Relaxed structures: P4/mmm MnPd(001) on Pnma CaZrO3(010)

2 cells of MnPd(001) on 1 of CaZrO3(010), with [100] along [001]; the film is strained by +1.5% and −2.0% in the plane and +0.3% along its normal. The learned potential PET-MAD placed the film on the substrate, for up to three pairs of terminations. DFT then relaxed up to 6 Å on each side of the interface, with the rest of the substrate held and the rest of the film rigid, and the same atoms of each slab alone.

The interface (10 Ca, 16 Mn, 30 O, 16 Pd and 10 Zr atoms), relaxed in r2SCAN+rVV10:
82
Lattice="5.572 0 0 0 5.7655 0 0 0 46.08" pbc="T T F"
O 3.321 2.58 6.683
O 5.037 5.459 6.683
Ca 2.929 0.346 6.861
Ca 5.432 3.229 6.862
O 1.045 1.763 8.202
O 1.741 4.645 8.2
Zr 0.021 0.01 8.618
Zr 2.767 2.892 8.618
O 3.823 1.065 9.041
O 4.538 3.946 9.038
O 0.596 0.247 10.66
Ca 5.514 2.579 10.666
O 2.19 3.131 10.66
Ca 2.843 5.461 10.666
O 3.882 1.151 12.19
O 4.475 4.034 12.19
Zr 0 0 12.644
Zr 2.786 2.883 12.644
O 1.096 1.732 13.099
O 1.69 4.615 13.099
Ca 2.711 0.302 14.644
O 3.383 2.644 14.644
Ca 0.075 3.185 14.644
O 4.975 5.527 14.644
O 1.096 1.732 16.189
O 1.69 4.615 16.189
Zr 0 0 16.644
Zr 2.786 2.883 16.644
O 3.882 1.151 17.098
O 4.475 4.034 17.098
O 0.597 0.239 18.643
Ca 5.497 2.581 18.643
O 2.189 3.122 18.643
Ca 2.861 5.464 18.643
O 3.885 1.154 20.181
O 4.474 4.037 20.181
Zr 2.786 2.88 20.636
Zr 0.001 5.763 20.636
O 1.095 1.738 21.074
O 1.693 4.621 21.073
Ca 2.704 0.281 22.641
O 3.411 2.649 22.648
Ca 0.083 3.161 22.642
O 4.948 5.532 22.648
O 1.232 1.591 24.021
O 1.556 4.474 24.021
Zr 0.029 0.039 24.596
Zr 2.758 2.922 24.597
O 3.997 1.253 25.088
O 4.362 4.136 25.09
Mn 4.13 1.344 27.077
Mn 4.227 4.23 27.08
Mn 1.368 1.404 27.257
Mn 1.422 4.285 27.255
Pd 2.809 2.822 28.943
Pd 5.553 5.706 28.944
Pd 5.553 2.823 28.961
Pd 2.807 5.705 28.964
Mn 1.396 1.382 30.774
Mn 4.182 1.385 30.8
Mn 1.392 4.261 30.774
Mn 4.18 4.265 30.8
Pd 0.002 2.824 32.585
Pd 2.788 2.824 32.585
Pd 0.002 5.706 32.585
Pd 2.788 5.706 32.585
Mn 1.395 1.382 34.39
Mn 4.181 1.382 34.39
Mn 1.395 4.265 34.39
Mn 4.181 4.265 34.39
Pd 0.002 2.824 36.194
Pd 2.788 2.824 36.194
Pd 0.002 5.706 36.194
Pd 2.788 5.706 36.194
Mn 1.395 1.382 37.999
Mn 4.181 1.382 37.999
Mn 1.395 4.265 37.999
Mn 4.181 4.265 37.999
Pd 0.002 2.824 39.804
Pd 2.788 2.824 39.804
Pd 0.002 5.706 39.804
Pd 2.788 5.706 39.804

The strained slab of P4/mmm MnPd(001) alone (16 Mn and 16 Pd atoms), relaxed in r2SCAN+rVV10:
32
Lattice="5.572 0 0 0 5.7655 0 0 0 25.92" pbc="T T F"
Mn 1.395 1.379 6.645
Mn 4.181 1.379 6.645
Mn 1.395 4.262 6.645
Mn 4.181 4.262 6.645
Pd 0.002 2.82 8.421
Pd 2.788 2.82 8.421
Pd 0.002 5.703 8.421
Pd 2.788 5.703 8.421
Mn 1.395 1.379 10.256
Mn 4.181 1.379 10.256
Mn 1.395 4.262 10.256
Mn 4.181 4.262 10.256
Pd 0.002 2.82 12.058
Pd 2.788 2.82 12.058
Pd 0.002 5.703 12.058
Pd 2.788 5.703 12.058
Mn 1.395 1.379 13.862
Mn 4.181 1.379 13.862
Mn 1.395 4.262 13.862
Mn 4.181 4.262 13.862
Pd 0.002 2.82 15.667
Pd 2.788 2.82 15.667
Pd 0.002 5.703 15.667
Pd 2.788 5.703 15.667
Mn 1.395 1.379 17.472
Mn 4.181 1.379 17.472
Mn 1.395 4.262 17.472
Mn 4.181 4.262 17.472
Pd 0.002 2.82 19.277
Pd 2.788 2.82 19.277
Pd 0.002 5.703 19.277
Pd 2.788 5.703 19.277

The interface (10 Ca, 16 Mn, 30 O, 16 Pd and 10 Zr atoms), relaxed in r2SCAN+rVV10:
82
Lattice="5.572 0 0 0 5.7655 0 0 0 46.08" pbc="T T F"
O 4.512 3.982 6.549
O 3.847 1.101 6.551
Zr 5.446 0.007 6.975
Zr 2.91 2.891 6.975
O 1.19 1.575 7.33
O 1.596 4.459 7.33
Ca 2.647 0.253 8.77
Ca 0.138 3.135 8.771
O 3.409 2.646 8.887
O 4.949 5.529 8.887
O 1.104 1.714 10.41
O 1.682 4.597 10.41
Zr 2.782 2.864 10.894
Zr 0.004 5.747 10.895
O 3.882 1.151 11.338
O 4.475 4.034 11.338
O 0.597 0.239 12.884
Ca 5.497 2.581 12.884
O 2.189 3.122 12.884
Ca 2.861 5.464 12.884
O 3.882 1.151 14.429
O 4.475 4.034 14.429
Zr 0 0 14.883
Zr 2.786 2.883 14.883
O 1.096 1.732 15.338
O 1.69 4.615 15.338
Ca 2.711 0.302 16.883
O 3.383 2.644 16.883
Ca 0.075 3.185 16.883
O 4.975 5.527 16.883
O 1.096 1.732 18.428
O 1.69 4.615 18.428
Zr 0 0 18.883
Zr 2.786 2.883 18.883
O 3.882 1.151 19.337
O 4.475 4.034 19.337
Ca 5.532 2.585 20.84
Ca 2.826 5.468 20.841
O 0.577 0.24 20.886
O 2.21 3.124 20.886
O 3.839 1.114 22.398
O 4.52 3.996 22.399
Zr 5.514 0.034 22.908
Zr 2.845 2.916 22.91
O 1.13 1.698 23.329
O 1.657 4.582 23.329
Ca 2.69 0.395 24.642
Ca 0.095 3.278 24.638
O 3.535 2.545 24.848
O 4.822 5.428 24.847
Mn 3.915 2.352 26.923
Mn 4.468 5.242 26.913
Mn 1.279 2.183 27.283
Mn 1.508 5.066 27.286
Pd 2.839 0.795 28.894
Pd 5.543 0.788 28.95
Pd 2.815 3.67 28.945
Pd 5.52 3.679 28.897
Mn 1.4 2.235 30.725
Mn 1.387 5.117 30.725
Mn 4.184 2.227 30.781
Mn 4.172 5.109 30.781
Pd -0.001 0.788 32.556
Pd 2.785 0.788 32.556
Pd -0.001 3.671 32.556
Pd 2.785 3.671 32.556
Mn 1.393 2.23 34.361
Mn 4.178 2.23 34.361
Mn 1.393 5.112 34.361
Mn 4.178 5.112 34.361
Pd -0.001 0.788 36.166
Pd 2.785 0.788 36.166
Pd -0.001 3.671 36.166
Pd 2.785 3.671 36.166
Mn 1.393 2.23 37.971
Mn 4.178 2.23 37.971
Mn 1.393 5.112 37.971
Mn 4.178 5.112 37.971
Pd -0.001 0.788 39.776
Pd 2.785 0.788 39.776
Pd -0.001 3.671 39.776
Pd 2.785 3.671 39.776

The interface (10 Ca, 16 Mn, 30 O, 16 Pd and 10 Zr atoms), relaxed in r2SCAN+rVV10:
82
Lattice="5.572 0 0 0 5.7655 0 0 0 46.08" pbc="T T F"
O 3.321 2.58 6.545
O 5.037 5.459 6.545
Ca 2.929 0.346 6.723
Ca 5.432 3.229 6.724
O 1.045 1.763 8.064
O 1.741 4.645 8.062
Zr 0.021 0.01 8.48
Zr 2.767 2.892 8.48
O 3.823 1.065 8.903
O 4.538 3.946 8.9
O 0.596 0.247 10.522
Ca 5.514 2.579 10.528
O 2.19 3.131 10.522
Ca 2.843 5.461 10.528
O 3.882 1.151 12.052
O 4.475 4.034 12.052
Zr 0 0 12.506
Zr 2.786 2.883 12.506
O 1.096 1.732 12.96
O 1.69 4.615 12.96
Ca 2.711 0.302 14.506
O 3.383 2.644 14.506
Ca 0.075 3.185 14.506
O 4.975 5.527 14.506
O 1.096 1.732 16.051
O 1.69 4.615 16.051
Zr 0 0 16.506
Zr 2.786 2.883 16.506
O 3.882 1.151 16.96
O 4.475 4.034 16.96
O 0.597 0.239 18.505
Ca 5.497 2.581 18.505
O 2.189 3.122 18.505
Ca 2.861 5.464 18.505
O 3.892 1.158 20.039
O 4.465 4.041 20.039
Zr 2.777 2.87 20.494
Zr 0.009 5.753 20.494
O 1.088 1.736 20.952
O 1.696 4.618 20.954
O 3.371 2.65 22.505
O 4.986 5.532 22.505
Ca 2.704 0.258 22.567
Ca 0.081 3.142 22.566
O 1.187 1.586 23.996
O 1.596 4.469 23.997
Zr 2.814 2.876 24.452
Zr 5.542 5.759 24.452
O 3.844 1.074 24.744
O 4.511 3.958 24.744
Pd 1.384 1.324 26.91
Pd 4.153 1.303 26.912
Pd 1.394 4.206 26.91
Pd 4.198 4.186 26.912
Mn 5.56 2.746 28.62
Mn 2.787 2.767 28.643
Mn 2.79 5.628 28.62
Mn 5.564 5.65 28.643
Pd 1.391 1.317 30.483
Pd 4.173 1.317 30.48
Pd 1.387 4.2 30.483
Pd 4.177 4.2 30.48
Mn 2.782 2.758 32.266
Mn 5.568 2.758 32.266
Mn 2.782 5.641 32.266
Mn 5.568 5.641 32.266
Pd 1.389 1.317 34.071
Pd 4.175 1.317 34.071
Pd 1.389 4.2 34.071
Pd 4.175 4.2 34.071
Mn 2.782 2.758 35.875
Mn 5.568 2.758 35.875
Mn 2.782 5.641 35.875
Mn 5.568 5.641 35.875
Pd 1.389 1.317 37.68
Pd 4.175 1.317 37.68
Pd 1.389 4.2 37.68
Pd 4.175 4.2 37.68
Mn 2.782 2.758 39.485
Mn 5.568 2.758 39.485
Mn 2.782 5.641 39.485
Mn 5.568 5.641 39.485

The strained slab of P4/mmm MnPd(001) alone (16 Mn and 16 Pd atoms), relaxed in r2SCAN+rVV10:
32
Lattice="5.572 0 0 0 5.7655 0 0 0 25.92" pbc="T T F"
Pd 1.388 1.315 6.729
Pd 4.174 1.315 6.729
Pd 1.388 4.197 6.729
Pd 4.174 4.197 6.729
Mn 2.781 2.756 8.403
Mn 5.567 2.756 8.403
Mn 2.781 5.639 8.403
Mn 5.567 5.639 8.403
Pd 1.388 1.315 10.274
Pd 4.174 1.315 10.274
Pd 1.388 4.197 10.274
Pd 4.174 4.197 10.274
Mn 2.781 2.756 12.058
Mn 5.567 2.756 12.058
Mn 2.781 5.639 12.058
Mn 5.567 5.639 12.058
Pd 1.388 1.315 13.862
Pd 4.174 1.315 13.862
Pd 1.388 4.197 13.862
Pd 4.174 4.197 13.862
Mn 2.781 2.756 15.667
Mn 5.567 2.756 15.667
Mn 2.781 5.639 15.667
Mn 5.567 5.639 15.667
Pd 1.388 1.315 17.472
Pd 4.174 1.315 17.472
Pd 1.388 4.197 17.472
Pd 4.174 4.197 17.472
Mn 2.781 2.756 19.277
Mn 5.567 2.756 19.277
Mn 2.781 5.639 19.277
Mn 5.567 5.639 19.277
